Relaxed structures from a DFT study of the reaction O-H* + SiH2(NHtBu)2 → O-SiH2(NHtBu)* + tBuNH2 (first ligand exchange) on amorphous SiO2 with 4.1 OH per nm²

They can include metastable forms and reference structures, such as a clean host or a free molecule. Learned potentials proposed many of the starting structures, and made any amorphous part.

A slab (C8H34N2O60Si30), relaxed in r2SCAN+rVV10 with the first 34 atoms held:
134
Lattice="12.0481 0 0 -0.1842 12.0409 0 0 0 30" pbc="T T F"
H 6.495 8.504 6
H 1.397 2.37 6.221
H 5.891 4.253 6.189
H 11.44 11.547 6.235
O 0.269 11.591 6.618
O 0.771 2.226 6.933
O 8.161 3.645 7.092
H 10.633 4.226 7.212
Si 6.606 3.958 7.436
Si 6.571 8.685 7.449
Si 0.771 0.764 7.654
O 7.192 10.182 7.744
H 2.94 4.14 7.884
Si 9.444 3.98 8.027
O 5.941 2.668 8.148
O 7.549 7.546 8.092
O 5.076 8.57 8.086
O 2.237 0.405 8.21
O 6.488 5.182 8.481
O 9.145 0.083 8.704
O 11.695 0.874 8.784
O 9.067 5.368 8.81
O 3.884 10.753 8.875
O 9.703 2.679 8.951
Si 7.654 6.183 8.968
Si 7.948 10.878 9.001
Si 3.326 0.06 9.346
Si 10.2 1.178 9.301
Si 4.285 9.267 9.312
O 8.806 9.659 9.647
O 2.968 8.441 9.835
O 6.863 11.426 10.101
O 5.329 9.28 10.562
O 2.308 11.819 10.685
Si 3.011 4.294 9.326
O 3.012 5.891 9.455
O 4.472 1.163 9.661
Si 5.364 2.516 9.668
O 4.376 3.743 9.989
O 1.792 3.595 10.138
O 7.322 6.418 10.538
Si 2.841 7.019 10.565
O 6.529 2.631 10.803
O 10.353 1.097 10.903
Si 9.19 9.478 11.22
O 1.386 6.793 11.252
O 10.669 10.014 11.515
O 11.73 3.273 11.562
O 4.121 7.027 11.577
Si 1.296 3.316 11.657
O 8.997 7.962 11.717
Si 7.103 11.494 11.706
O 9.045 3.182 11.775
Si 10.451 2.357 11.927
Si 4.957 8.395 11.904
O 7.962 0.866 12.026
Si 7.61 2.439 12.002
Si 7.654 7.082 11.968
Si 2.005 0.291 12.134
O 8.164 10.358 12.106
O 1.965 1.923 12.191
O 0.33 11.799 12.375
O 6.398 7.989 12.492
O 1.705 4.59 12.612
Si 1.171 6.131 12.722
O 5.859 11.338 12.732
O 3.966 9.265 12.834
Si 11.411 10.599 12.826
O 7.936 6.054 13.178
O 2.752 11.636 13.28
O 10.712 1.829 13.419
O 11.721 6.127 13.358
O 0.22 9.337 13.37
O 7.121 2.764 13.51
O 1.96 7.201 13.673
Si 3.369 10.277 13.939
O 10.377 11.248 13.907
H 3.823 4.75 14.21
Si 1.164 8.462 14.353
Si 5.943 11.3 14.383
Si 10.299 0.72 14.528
H 8.026 10.512 14.636
H 1.57 2.813 14.655
Si 8.247 6.469 14.733
O 9.717 7.181 14.749
O 8.719 0.938 14.799
Si 11.206 6.593 14.85
Si 7.373 1.86 14.864
H 5.413 4.343 14.862
H 4.868 6.026 14.87
O 2.287 9.499 14.873
O 7.12 10.293 14.884
O 4.561 10.685 14.933
O 6.192 0.755 14.955
C 4.543 4.99 14.996
H 7.069 8.368 15.136
O 7.132 7.429 15.372
O 0.165 7.751 15.419
O 8.35 5.12 15.641
H 2.173 0.458 15.745
H 1.993 5.552 15.763
O 11.072 0.93 15.906
H 9.258 4.949 15.947
O 11.097 5.325 15.862
H 0.012 0.916 16.029
H 7.562 3.712 16.047
Si 1.94 2.741 16.093
H 11.838 4.746 16.083
O 7.27 2.783 16.163
C 3.923 4.776 16.382
N 1.745 1.051 16.452
H 4.245 2.733 16.458
N 3.464 3.377 16.529
H 3.061 6.749 16.479
C 2.732 5.711 16.555
H 0.88 3.496 16.823
H 1.48 10.463 17.041
H 5.382 6.063 17.339
H 3.707 11.686 17.33
H 5.768 4.34 17.425
C 4.956 5.066 17.47
H 2.248 5.567 17.523
H -0.026 11.229 17.582
C 1.925 0.434 17.801
C 1.038 11.118 17.794
C 3.411 0.246 18.106
H 3.921 1.209 18.168
H 4.495 5.001 18.458
H 0.226 1.514 18.611
C 1.28 1.346 18.84
H 1.148 10.632 18.765
H 1.79 2.311 18.892
H 3.358 11.771 19.06
H 1.349 0.882 19.824

A slab (C8H34N2O60Si30), relaxed in r2SCAN+rVV10 with the first 34 atoms held:
134
Lattice="12.0481 0 0 -0.1842 12.0409 0 0 0 30" pbc="T T F"
H 6.495 8.504 6
H 1.397 2.37 6.221
H 5.891 4.253 6.189
H 11.44 11.547 6.235
O 0.269 11.591 6.618
O 0.771 2.226 6.933
O 8.161 3.645 7.092
H 10.633 4.226 7.212
Si 6.606 3.958 7.436
Si 6.571 8.685 7.449
Si 0.771 0.764 7.654
O 7.192 10.182 7.744
H 2.94 4.14 7.884
Si 9.444 3.98 8.027
O 5.941 2.668 8.148
O 7.549 7.546 8.092
O 5.076 8.57 8.086
O 2.237 0.405 8.21
O 6.488 5.182 8.481
O 9.145 0.083 8.704
O 11.695 0.874 8.784
O 9.067 5.368 8.81
O 3.884 10.753 8.875
O 9.703 2.679 8.951
Si 7.654 6.183 8.968
Si 7.948 10.878 9.001
Si 3.326 0.06 9.346
Si 10.2 1.178 9.301
Si 4.285 9.267 9.312
O 8.806 9.659 9.647
O 2.968 8.441 9.835
O 6.863 11.426 10.101
O 5.329 9.28 10.562
O 2.308 11.819 10.685
Si 3.011 4.29 9.329
O 2.994 5.885 9.471
O 4.471 1.165 9.663
Si 5.367 2.516 9.671
O 4.382 3.747 9.988
O 1.801 3.571 10.138
O 7.317 6.415 10.536
Si 2.835 7.023 10.574
O 6.529 2.631 10.813
O 10.355 1.092 10.902
Si 9.192 9.472 11.216
O 1.382 6.806 11.271
O 10.679 9.995 11.497
O 11.732 3.268 11.561
O 4.118 7.031 11.582
Si 1.298 3.308 11.658
O 8.997 7.957 11.71
Si 7.108 11.492 11.707
O 9.052 3.177 11.782
Si 10.457 2.348 11.929
Si 4.958 8.398 11.906
O 7.969 0.863 12.021
Si 7.617 2.435 12.008
Si 7.651 7.081 11.963
Si 2.007 0.287 12.136
O 8.171 10.356 12.104
O 1.959 1.92 12.217
O 0.334 11.788 12.363
O 6.401 7.994 12.487
O 1.703 4.588 12.604
Si 1.164 6.124 12.733
O 5.868 11.343 12.739
O 3.976 9.27 12.842
Si 11.428 10.575 12.805
O 7.926 6.054 13.175
O 0.247 9.316 13.338
O 2.756 11.637 13.279
O 10.73 1.809 13.416
O 11.714 6.122 13.371
O 7.146 2.751 13.525
O 1.961 7.175 13.697
Si 3.373 10.281 13.945
O 10.393 11.212 13.889
Si 1.173 8.455 14.352
Si 5.949 11.303 14.391
Si 10.325 0.682 14.51
H 3.698 4.548 14.461
Si 8.233 6.495 14.724
O 9.698 7.22 14.722
H 8.023 10.502 14.653
O 8.746 0.886 14.787
H 1.61 3.17 14.787
Si 11.184 6.622 14.847
Si 7.421 1.842 14.874
O 2.293 9.491 14.87
O 7.114 10.28 14.888
O 4.559 10.705 14.94
O 6.223 0.753 14.973
H 5.382 4.66 14.981
H 7.04 8.389 15.116
C 4.401 4.263 15.246
H 4.483 3.171 15.268
O 7.106 7.449 15.349
O 0.153 7.771 15.415
O 8.327 5.163 15.654
H 2.412 0.904 15.788
H 3.112 6.61 15.77
O 11.119 0.868 15.884
O 11.033 5.383 15.885
H 0.052 0.953 15.975
H 9.239 4.996 15.957
H 7.601 3.703 16.05
H 11.745 4.775 16.133
O 7.403 2.754 16.18
Si 1.653 3.058 16.259
H 4.8 6.792 16.282
N 1.815 1.339 16.487
C 3.841 6.334 16.53
C 3.971 4.811 16.602
H 0.324 3.391 16.849
H 2.023 10.736 16.929
N 2.651 4.248 16.958
H 0.36 11.167 17.37
H 4.119 0.297 17.451
H 5.947 4.956 17.479
H 3.509 6.736 17.492
H 5.195 3.372 17.685
C 5.001 4.444 17.672
C 1.407 11.248 17.67
C 2.01 0.669 17.805
H 2.322 4.622 17.839
C 3.481 0.75 18.214
H 3.786 1.789 18.343
H 0.082 1.351 18.537
H 1.533 10.73 18.623
H 4.648 4.754 18.66
C 1.13 1.358 18.843
H 1.441 2.393 19.01
H 3.651 0.22 19.154
H 1.215 0.835 19.796

A slab (C8H34N2O60Si30), relaxed in r2SCAN+rVV10 with the first 34 atoms held:
134
Lattice="12.0481 0 0 -0.1842 12.0409 0 0 0 30" pbc="T T F"
H 6.495 8.504 6
H 1.397 2.37 6.221
H 5.891 4.253 6.189
H 11.44 11.547 6.235
O 0.269 11.591 6.618
O 0.771 2.226 6.933
O 8.161 3.645 7.092
H 10.633 4.226 7.212
Si 6.606 3.958 7.436
Si 6.571 8.685 7.449
Si 0.771 0.764 7.654
O 7.192 10.182 7.744
H 2.94 4.14 7.884
Si 9.444 3.98 8.027
O 5.941 2.668 8.148
O 7.549 7.546 8.092
O 5.076 8.57 8.086
O 2.237 0.405 8.21
O 6.488 5.182 8.481
O 9.145 0.083 8.704
O 11.695 0.874 8.784
O 9.067 5.368 8.81
O 3.884 10.753 8.875
O 9.703 2.679 8.951
Si 7.654 6.183 8.968
Si 7.948 10.878 9.001
Si 3.326 0.06 9.346
Si 10.2 1.178 9.301
Si 4.285 9.267 9.312
O 8.806 9.659 9.647
O 2.968 8.441 9.835
O 6.863 11.426 10.101
O 5.329 9.28 10.562
O 2.308 11.819 10.685
Si 3.009 4.29 9.329
O 2.994 5.886 9.47
O 4.471 1.165 9.663
Si 5.367 2.517 9.671
O 4.38 3.747 9.988
O 1.799 3.573 10.139
O 7.318 6.415 10.536
Si 2.835 7.023 10.574
O 6.529 2.634 10.812
O 10.356 1.093 10.901
Si 9.193 9.473 11.216
O 1.383 6.803 11.271
O 10.68 9.995 11.496
O 11.732 3.268 11.567
O 4.118 7.031 11.582
Si 1.299 3.308 11.659
O 8.997 7.957 11.71
Si 7.109 11.492 11.707
O 9.053 3.177 11.781
Si 10.457 2.348 11.931
Si 4.958 8.398 11.906
O 7.971 0.865 12.015
Si 7.617 2.436 12.006
Si 7.652 7.082 11.963
Si 2.008 0.288 12.136
O 8.173 10.358 12.104
O 1.962 1.92 12.215
O 0.335 11.788 12.362
O 6.401 7.994 12.486
O 1.706 4.587 12.606
Si 1.166 6.123 12.735
O 5.87 11.346 12.743
O 3.976 9.27 12.842
Si 11.431 10.573 12.803
O 7.927 6.055 13.176
O 0.252 9.314 13.331
O 2.756 11.637 13.279
O 10.724 1.806 13.418
O 11.717 6.119 13.374
O 7.146 2.749 13.524
O 1.964 7.176 13.695
Si 3.373 10.282 13.945
O 10.398 11.208 13.89
H 3.684 4.492 14.431
Si 1.175 8.455 14.35
Si 5.948 11.306 14.395
Si 10.32 0.675 14.509
Si 8.235 6.499 14.724
O 9.701 7.222 14.722
H 8.022 10.519 14.68
O 8.737 0.87 14.776
H 1.571 3.129 14.78
Si 11.186 6.622 14.85
Si 7.421 1.839 14.871
H 5.37 4.59 14.947
O 2.294 9.492 14.869
O 7.112 10.285 14.898
O 4.558 10.705 14.94
O 6.217 0.758 14.975
H 7.046 8.397 15.117
C 4.385 4.208 15.219
H 4.455 3.115 15.251
O 7.11 7.456 15.347
O 0.155 7.773 15.414
O 8.327 5.168 15.656
H 3.129 6.579 15.726
H 2.386 0.881 15.773
O 11.102 0.867 15.889
O 11.036 5.388 15.893
H 0.035 0.936 15.984
H 7.614 3.702 16.044
H 9.237 5.004 15.964
H 11.742 4.768 16.123
O 7.425 2.751 16.177
H 4.822 6.739 16.23
Si 1.634 3.032 16.253
N 1.802 1.314 16.484
C 3.857 6.297 16.486
C 3.963 4.774 16.57
H 0.314 3.376 16.856
N 2.634 4.235 16.926
H 1.882 10.695 16.899
H 4.085 0.16 17.363
H 3.536 6.713 17.445
H 0.269 11.201 17.433
H 5.938 4.894 17.454
C 4.984 4.4 17.645
H 5.162 3.325 17.666
C 1.333 11.23 17.673
C 2.011 0.63 17.792
H 2.306 4.628 17.799
C 3.497 0.641 18.147
H 3.854 1.665 18.264
H 0.143 1.393 18.591
H 4.631 4.72 18.629
H 1.486 10.701 18.616
C 1.199 1.356 18.86
H 1.559 2.376 19.014
H 3.676 0.105 19.081
H 1.291 0.828 19.81

A slab (C8H34N2O60Si30), relaxed in r2SCAN+rVV10 with the first 34 atoms held:
134
Lattice="12.0481 0 0 -0.1842 12.0409 0 0 0 30" pbc="T T F"
H 6.495 8.504 6
H 1.397 2.37 6.221
H 5.891 4.253 6.189
H 11.44 11.547 6.236
O 0.269 11.59 6.618
O 0.771 2.226 6.933
O 8.161 3.645 7.092
H 10.634 4.226 7.212
Si 6.606 3.958 7.436
Si 6.571 8.685 7.449
Si 0.771 0.764 7.654
O 7.192 10.182 7.744
H 2.94 4.14 7.884
Si 9.444 3.98 8.027
O 5.941 2.668 8.148
O 7.549 7.546 8.092
O 5.076 8.57 8.086
O 2.237 0.405 8.21
O 6.488 5.182 8.481
O 9.145 0.083 8.704
O 11.695 0.874 8.784
O 9.067 5.368 8.81
O 3.884 10.753 8.875
O 9.703 2.679 8.951
Si 7.654 6.183 8.968
Si 7.948 10.878 9
Si 3.326 0.06 9.346
Si 10.2 1.178 9.301
Si 4.285 9.267 9.312
O 8.806 9.659 9.647
O 2.968 8.441 9.835
O 6.863 11.426 10.101
O 5.329 9.28 10.562
O 2.308 11.819 10.685
Si 3.017 4.292 9.331
O 2.998 5.887 9.474
O 4.47 1.166 9.661
Si 5.368 2.514 9.671
O 4.39 3.75 9.988
O 1.813 3.571 10.147
O 7.317 6.414 10.536
Si 2.843 7.023 10.579
O 6.529 2.613 10.815
O 10.354 1.092 10.9
Si 9.199 9.465 11.212
O 1.398 6.801 11.289
O 11.73 3.28 11.541
O 10.69 9.976 11.49
O 4.128 7.033 11.582
Si 1.297 3.308 11.662
O 9 7.952 11.708
Si 7.114 11.49 11.704
O 9.046 3.181 11.765
Si 10.455 2.363 11.908
Si 4.962 8.402 11.912
O 7.977 0.858 12.043
Si 7.618 2.431 12.009
Si 7.655 7.077 11.966
Si 2.007 0.278 12.142
O 8.178 10.353 12.1
O 1.941 1.913 12.226
O 0.335 11.772 12.372
O 6.407 7.995 12.49
O 1.699 4.577 12.625
O 5.872 11.336 12.731
Si 1.176 6.123 12.752
Si 11.422 10.563 12.805
O 3.98 9.265 12.855
O 7.939 6.051 13.174
O 2.766 11.628 13.272
O 10.729 1.823 13.393
O 11.727 6.126 13.383
O 0.23 9.312 13.371
O 7.152 2.757 13.524
O 1.973 7.172 13.723
O 10.337 11.215 13.841
Si 3.377 10.284 13.959
Si 1.177 8.453 14.374
Si 5.966 11.291 14.381
Si 10.336 0.687 14.472
H 8.017 10.393 14.456
Si 8.26 6.474 14.726
O 9.718 7.214 14.728
O 8.794 0.976 14.865
Si 7.416 1.867 14.885
Si 11.201 6.598 14.875
O 2.293 9.5 14.886
O 7.148 10.275 14.86
O 4.579 10.699 14.941
O 6.264 0.736 14.969
H 7.037 8.341 15.127
H 2.381 2.78 15.183
H 2.14 4.533 15.227
O 7.129 7.408 15.374
O 0.167 7.76 15.441
O 8.39 5.129 15.636
O 11.367 0.833 15.689
C 2.548 3.683 15.776
H 3.625 3.83 15.872
H 9.317 4.991 15.922
O 11.069 5.361 15.894
H 7.593 3.731 16.046
H 0.311 2.688 16.162
O 7.309 2.8 16.177
H 11.737 4.673 16.224
H 11.188 0.829 16.672
N 0.432 3.353 16.928
C 1.898 3.571 17.15
H 8.976 0.06 17.42
H 2.344 1.459 17.379
H 1.651 5.711 17.379
H 10.003 3.377 17.817
C 2.511 2.396 17.916
C 2.097 4.873 17.919
H 3.589 2.528 18.029
H 3.163 5.073 18.038
H 8.59 1.569 18.247
Si 11.36 2.934 18.203
H 10.645 10.625 18.198
C 8.912 0.539 18.399
N 11.284 1.192 18.354
H 0.151 0.799 18.556
H 2.081 2.315 18.919
H 1.65 4.825 18.913
H 8.138 0.025 18.972
C 10.247 0.449 19.135
C 10.513 11.034 19.202
H 11.783 3.636 19.438
H 9.77 10.429 19.723
H 11.461 10.942 19.74
C 10.119 1.022 20.548
H 9.776 2.06 20.523
H 9.398 0.448 21.133
H 11.081 0.993 21.064

A slab (C4H23NO60Si30), relaxed in r2SCAN+rVV10 with the first 34 atoms held:
118
Lattice="12.0481 0 0 -0.1842 12.0409 0 0 0 30" pbc="T T F"
H 6.495 8.504 6
H 1.397 2.37 6.221
H 5.891 4.253 6.189
H 11.44 11.547 6.235
O 0.269 11.591 6.618
O 0.771 2.226 6.933
O 8.161 3.645 7.092
H 10.633 4.226 7.212
Si 6.606 3.958 7.436
Si 6.571 8.685 7.449
Si 0.771 0.764 7.654
O 7.192 10.182 7.744
H 2.94 4.14 7.884
Si 9.444 3.98 8.027
O 5.941 2.668 8.148
O 7.549 7.546 8.092
O 5.076 8.57 8.086
O 2.237 0.405 8.21
O 6.488 5.182 8.481
O 9.145 0.083 8.704
O 11.695 0.874 8.784
O 9.067 5.368 8.81
O 3.884 10.753 8.875
O 9.703 2.679 8.951
Si 7.654 6.183 8.968
Si 7.948 10.878 9.001
Si 3.326 0.06 9.346
Si 10.2 1.178 9.301
Si 4.285 9.267 9.312
O 8.806 9.659 9.647
O 2.968 8.441 9.835
O 6.863 11.426 10.101
O 5.329 9.28 10.562
O 2.308 11.819 10.685
Si 3.024 4.293 9.325
O 3.024 5.889 9.45
O 4.469 1.165 9.66
Si 5.367 2.512 9.668
O 4.39 3.747 9.99
O 1.816 3.576 10.139
O 7.322 6.416 10.537
Si 2.851 7.016 10.563
O 6.53 2.613 10.806
O 10.35 1.099 10.902
O 1.399 6.767 11.247
Si 9.191 9.472 11.218
O 11.728 3.286 11.525
O 10.672 10.003 11.517
Si 1.296 3.308 11.649
O 4.13 7.027 11.574
O 8.999 7.958 11.713
Si 7.104 11.493 11.706
O 9.034 3.187 11.765
Si 10.448 2.379 11.898
Si 4.962 8.397 11.91
O 7.966 0.861 12.047
Si 7.606 2.435 12.01
Si 7.659 7.075 11.969
Si 2.005 0.274 12.142
O 8.169 10.357 12.104
O 1.932 1.912 12.227
O 0.331 11.776 12.383
O 6.405 7.985 12.492
O 1.702 4.566 12.622
Si 1.177 6.119 12.723
O 5.858 11.328 12.724
O 3.973 9.258 12.847
Si 11.407 10.582 12.834
O 7.956 6.042 13.168
O 11.725 6.114 13.338
O 2.761 11.621 13.271
O 10.728 1.859 13.393
O 0.186 9.322 13.412
O 7.119 2.771 13.514
O 1.963 7.195 13.665
O 10.346 11.261 13.885
Si 3.368 10.27 13.957
Si 1.161 8.441 14.371
Si 5.95 11.28 14.376
Si 10.299 0.735 14.471
H 8.015 10.41 14.503
Si 8.28 6.425 14.731
O 8.76 1.019 14.845
O 9.743 7.149 14.76
O 6.231 0.733 14.944
Si 7.363 1.882 14.88
H 2.821 4.488 14.88
Si 11.226 6.53 14.856
O 2.279 9.487 14.876
O 7.13 10.266 14.858
O 4.568 10.683 14.938
H 1.006 2.824 15.104
H 7.046 8.283 15.151
O 7.147 7.349 15.388
O 0.185 7.695 15.431
H 3.327 2.12 15.626
O 8.409 5.06 15.609
O 11.256 0.906 15.75
O 11.153 5.236 15.818
H 11.839 4.496 15.866
C 2.637 4.752 15.923
H 9.33 4.899 15.893
H 1.934 5.587 15.96
N 0.816 3.112 16.062
H 7.537 3.714 16.083
O 7.216 2.793 16.18
H 3.581 5.092 16.351
C 3.134 2.424 16.658
C 2.104 3.554 16.7
Si 11.843 1.938 16.873
H 4.085 2.749 17.085
H 2.794 1.55 17.216
H 10.723 2.651 17.526
H 0.532 1.128 17.864
C 1.795 3.973 18.135
H 1.038 4.759 18.152
H 2.698 4.357 18.61
H 1.444 3.133 18.739

A slab (C4H23NO60Si30), relaxed in r2SCAN+rVV10 with the first 34 atoms held:
118
Lattice="12.0481 0 0 -0.1842 12.0409 0 0 0 30" pbc="T T F"
H 6.495 8.504 6
H 1.397 2.37 6.221
H 5.891 4.253 6.189
H 11.44 11.547 6.235
O 0.269 11.591 6.618
O 0.771 2.226 6.933
O 8.161 3.645 7.092
H 10.633 4.226 7.212
Si 6.606 3.958 7.436
Si 6.571 8.685 7.449
Si 0.771 0.764 7.654
O 7.192 10.182 7.744
H 2.94 4.14 7.884
Si 9.444 3.98 8.027
O 5.941 2.668 8.148
O 7.549 7.546 8.092
O 5.076 8.57 8.086
O 2.237 0.405 8.21
O 6.488 5.182 8.481
O 9.145 0.083 8.704
O 11.695 0.874 8.784
O 9.067 5.368 8.81
O 3.884 10.753 8.875
O 9.703 2.679 8.951
Si 7.654 6.183 8.968
Si 7.948 10.878 9.001
Si 3.326 0.06 9.346
Si 10.2 1.178 9.301
Si 4.285 9.267 9.312
O 8.806 9.659 9.647
O 2.968 8.441 9.835
O 6.863 11.426 10.101
O 5.329 9.28 10.562
O 2.308 11.819 10.685
Si 3.022 4.297 9.324
O 3.042 5.895 9.435
O 4.471 1.162 9.658
Si 5.364 2.512 9.667
O 4.383 3.743 9.991
O 1.805 3.609 10.147
O 7.324 6.419 10.536
Si 2.861 7.012 10.554
O 6.526 2.615 10.804
O 10.347 1.102 10.903
O 1.409 6.758 11.234
Si 9.187 9.48 11.223
O 11.729 3.283 11.538
O 10.658 10.025 11.542
O 4.137 7.022 11.568
Si 1.298 3.312 11.658
O 9.001 7.963 11.715
Si 7.096 11.494 11.707
O 9.028 3.191 11.758
Si 10.442 2.382 11.9
Si 4.963 8.394 11.908
Si 7.602 2.438 12.007
Si 7.66 7.079 11.967
Si 2.007 0.277 12.14
O 7.958 0.863 12.051
O 8.158 10.358 12.108
O 1.952 1.914 12.198
O 0.33 11.785 12.386
O 6.407 7.987 12.492
O 1.701 4.568 12.64
Si 1.176 6.118 12.709
O 5.847 11.327 12.722
O 3.971 9.243 12.852
Si 11.399 10.605 12.855
O 7.952 6.042 13.165
O 11.713 6.13 13.302
O 2.764 11.606 13.257
O 10.695 1.87 13.4
O 0.168 9.334 13.433
O 7.112 2.778 13.511
O 1.952 7.195 13.661
O 10.366 11.292 13.931
Si 3.361 10.259 13.953
Si 1.148 8.438 14.372
Si 5.934 11.285 14.374
Si 10.275 0.771 14.504
H 8.009 10.448 14.541
H 1.403 1.224 14.73
Si 8.263 6.425 14.729
H 2.979 3.225 14.833
Si 11.218 6.519 14.823
O 9.733 7.132 14.766
O 6.198 0.742 14.935
O 8.726 1.011 14.856
Si 7.336 1.886 14.878
O 2.27 9.481 14.877
O 7.117 10.28 14.866
O 4.558 10.676 14.938
H 7.038 8.291 15.14
O 7.137 7.359 15.384
O 0.173 7.672 15.423
O 8.373 5.063 15.614
O 11.137 5.187 15.746
H 2.039 5.393 15.694
O 11.173 1.037 15.819
H 11.832 4.489 15.787
C 3.269 3.01 15.864
H 9.296 4.859 15.853
Si 0.717 1.389 16.022
H 3.398 1.929 15.974
H 4.245 3.461 16.049
H 7.496 3.72 16.078
O 7.176 2.8 16.176
N 0.877 3.049 16.532
C 2.226 5.096 16.728
C 2.252 3.576 16.854
H 1.251 0.417 17.006
H 3.189 5.518 17.022
H 0.276 3.231 17.334
H 1.452 5.537 17.361
C 2.637 3.182 18.28
H 2.652 2.097 18.398
H 3.63 3.562 18.525
H 1.93 3.599 19.002

A slab (C4H23NO60Si30), relaxed in r2SCAN+rVV10 with the first 34 atoms held:
118
Lattice="12.0481 0 0 -0.1842 12.0409 0 0 0 30" pbc="T T F"
H 6.495 8.504 6
H 1.397 2.37 6.221
H 5.891 4.253 6.189
H 11.44 11.547 6.235
O 0.269 11.591 6.618
O 0.771 2.226 6.933
O 8.161 3.645 7.092
H 10.633 4.226 7.212
Si 6.606 3.958 7.436
Si 6.571 8.685 7.449
Si 0.771 0.764 7.654
O 7.192 10.182 7.744
H 2.94 4.14 7.884
Si 9.444 3.98 8.027
O 5.941 2.668 8.148
O 7.549 7.546 8.092
O 5.076 8.57 8.086
O 2.237 0.405 8.21
O 6.488 5.182 8.481
O 9.145 0.083 8.704
O 11.695 0.874 8.784
O 9.067 5.368 8.81
O 3.884 10.753 8.875
O 9.703 2.679 8.951
Si 7.654 6.183 8.968
Si 7.948 10.878 9.001
Si 3.326 0.06 9.346
Si 10.2 1.178 9.301
Si 4.285 9.267 9.312
O 8.806 9.659 9.647
O 2.968 8.441 9.835
O 6.863 11.426 10.101
O 5.329 9.28 10.562
O 2.308 11.819 10.685
Si 3.017 4.297 9.331
O 3.006 5.893 9.464
O 4.469 1.166 9.661
Si 5.367 2.515 9.671
O 4.388 3.75 9.986
O 1.812 3.596 10.162
O 7.321 6.418 10.536
Si 2.849 7.022 10.576
O 6.524 2.614 10.819
O 10.351 1.094 10.9
Si 9.2 9.469 11.213
O 1.408 6.791 11.291
O 11.727 3.283 11.544
O 10.686 9.995 11.494
O 4.135 7.028 11.578
Si 1.295 3.316 11.673
O 9.005 7.956 11.709
Si 7.112 11.488 11.704
O 9.038 3.182 11.764
Si 10.449 2.368 11.903
Si 4.964 8.399 11.909
O 7.971 0.857 12.044
Si 7.611 2.43 12.015
Si 7.658 7.08 11.965
Si 2.01 0.286 12.14
O 8.183 10.357 12.102
O 1.944 1.919 12.222
O 0.334 11.789 12.375
O 6.411 7.999 12.487
O 1.681 4.575 12.656
O 5.869 11.318 12.724
Si 1.173 6.127 12.759
O 3.97 9.256 12.848
Si 11.43 10.573 12.806
O 7.941 6.049 13.169
O 0.246 9.32 13.347
O 2.766 11.627 13.269
O 10.719 1.826 13.388
O 11.708 6.148 13.363
O 7.153 2.75 13.533
O 1.961 7.176 13.733
O 10.367 11.216 13.874
Si 3.376 10.278 13.951
Si 1.171 8.464 14.374
Si 5.973 11.263 14.374
Si 10.336 0.691 14.47
H 8.024 10.364 14.488
Si 8.232 6.467 14.729
O 9.686 7.221 14.748
H 3.824 1.781 14.766
Si 11.178 6.631 14.845
O 7.138 10.23 14.847
O 8.8 0.967 14.862
Si 7.418 1.851 14.89
H 2.873 3.266 14.907
O 2.284 9.513 14.885
O 4.578 10.688 14.932
O 6.282 0.706 14.956
H 7.013 8.331 15.145
C 3.598 2.627 15.417
H 0.252 3.163 15.403
O 7.087 7.389 15.362
O 0.132 7.789 15.422
H 4.519 3.195 15.565
O 8.364 5.115 15.626
O 11.32 0.854 15.732
H 11.665 4.586 15.716
O 11.098 5.362 15.861
H 9.273 4.984 15.952
H 1.983 0.448 16.11
H 7.555 3.707 16.073
O 7.296 2.77 16.189
Si 0.256 2.001 16.368
N 1.807 1.348 16.537
C 3.039 2.135 16.757
H 4.26 0.353 16.877
H 1.973 4 17.155
C 4.057 1.249 17.466
H 5.002 1.779 17.597
H 11.71 2.5 17.626
C 2.696 3.334 17.64
H 3.593 3.924 17.829
H 3.678 0.942 18.442
H 2.284 3.01 18.597
